Relaxed structures: Fm-3m KBr(100) on I-42d CuPN2(101)

2 cells of KBr(100) on 2 of CuPN2(101), with [011] along [010]; the film is strained by −3.9% and −4.2% in the plane and +0.5% along its normal. The learned potential PET-MAD placed the film on the substrate, for up to three pairs of terminations. DFT then relaxed up to 6 Å on each side of the interface, with the rest of the substrate held and the rest of the film rigid, and the same atoms of each slab alone.

The interface (12 Br, 20 Cu, 12 K, 40 N and 20 P atoms), relaxed in r2SCAN+rVV10:
104
Lattice="4.45 0 0 0 8.8651 0 0 0 51.2" pbc="T T F"
Cu 0.013 6.995 6.529
N 1.547 8.017 6.641
Cu 0.218 0.445 7.346
N 1.122 2.101 7.95
P 4.418 3.327 7.953
N 3.306 6.464 7.978
P 2.208 7.699 8.048
N 3.008 0.247 8.586
N 0.755 4.657 8.638
P 2.24 1.656 9.027
P 0.005 6.029 9.052
N 3.362 2.832 9.293
N 1.129 7.242 9.296
Cu 2.23 4.378 9.93
Cu 0.007 8.808 9.983
N 1.469 1.325 10.501
N 3.678 5.767 10.52
Cu 4.431 2.68 10.967
Cu 2.224 7.136 10.981
N 1.111 4.273 11.775
N 3.335 8.707 11.78
P 2.218 1.048 11.919
P 4.445 5.477 11.926
N 2.961 2.434 12.42
N 0.736 6.867 12.42
P 2.225 3.821 12.901
P 0 8.254 12.901
N 1.113 0.587 13.057
N 3.337 5.02 13.057
Cu 0 2.164 13.864
Cu 2.225 6.596 13.864
N 1.489 3.551 14.345
N 3.714 7.983 14.345
Cu 2.225 0.506 14.826
Cu 0 4.938 14.826
N 3.337 2.082 15.633
N 1.113 6.515 15.633
P 2.225 3.28 15.788
P 0 7.713 15.788
N 0.736 0.235 16.269
N 2.961 4.668 16.269
P 0 1.623 16.75
P 2.225 6.055 16.75
N 1.113 2.821 16.905
N 3.337 7.253 16.905
Cu 0 4.397 17.712
Cu 2.225 8.83 17.712
N 3.714 1.352 18.194
N 1.489 5.785 18.194
Cu 2.225 2.74 18.675
Cu 0 7.172 18.675
N 3.337 4.316 19.482
N 1.113 8.749 19.482
P 0 1.082 19.637
P 2.225 5.514 19.637
N 0.736 2.469 20.118
N 2.961 6.902 20.118
P 4.443 3.856 20.619
P 2.218 8.287 20.613
N 3.339 0.626 20.768
N 1.116 5.054 20.764
Cu 2.224 2.21 21.584
Cu 0.007 6.614 21.559
N 1.467 8.008 22.031
N 3.696 3.592 22.056
Cu 4.431 0.565 22.588
Cu 2.205 4.967 22.592
N 3.377 6.539 23.227
N 1.123 2.097 23.254
P 4.447 3.28 23.53
P 2.241 7.737 23.486
N 2.98 0.245 23.936
N 0.771 4.658 24.02
P 2.175 1.597 24.543
P 4.426 6.084 24.471
N 3.349 2.792 24.623
N 1.127 7.257 24.575
Cu 2.422 4.365 25.513
N 3.642 5.864 25.83
Cu 2.184 7.004 26.23
K 4.246 1.226 27.02
Br 1.945 3.431 27.933
Br 1.946 8.024 28.332
K 4.208 5.619 28.43
K 1.99 3.282 31.415
Br 4.215 1.112 31.488
Br 4.214 5.54 31.587
K 1.991 7.801 31.602
K 4.215 1.112 34.824
Br 1.99 3.328 34.824
K 4.215 5.544 34.824
Br 1.99 7.761 34.824
Br 4.215 1.112 38.113
K 1.99 3.328 38.113
Br 4.215 5.544 38.113
K 1.99 7.761 38.113
K 4.223 1.117 41.408
Br 1.997 3.334 41.399
K 4.223 5.55 41.408
Br 1.997 7.766 41.399
Br 4.216 1.115 44.705
K 1.992 3.33 44.681
Br 4.216 5.547 44.705
K 1.992 7.763 44.681

The strained slab of Fm-3m KBr(100) alone (12 Br and 12 K atoms), relaxed in r2SCAN+rVV10:
24
Lattice="4.45 0 0 0 8.8651 0 0 0 30.24" pbc="T T F"
K 4.208 1.137 6.901
Br 1.987 3.354 6.887
K 4.212 5.568 6.916
Br 1.985 7.78 6.881
Br 4.221 1.123 10.186
K 1.998 3.34 10.181
Br 4.219 5.557 10.194
K 1.993 7.773 10.181
K 4.215 1.118 13.478
Br 1.99 3.334 13.478
K 4.215 5.551 13.478
Br 1.99 7.767 13.478
Br 4.215 1.118 16.767
K 1.99 3.334 16.767
Br 4.215 5.551 16.767
K 1.99 7.767 16.767
K 4.223 1.124 20.062
Br 1.997 3.34 20.053
K 4.223 5.556 20.062
Br 1.997 7.772 20.053
K 1.992 3.337 23.335
K 1.992 7.769 23.335
Br 4.216 1.121 23.359
Br 4.216 5.554 23.359
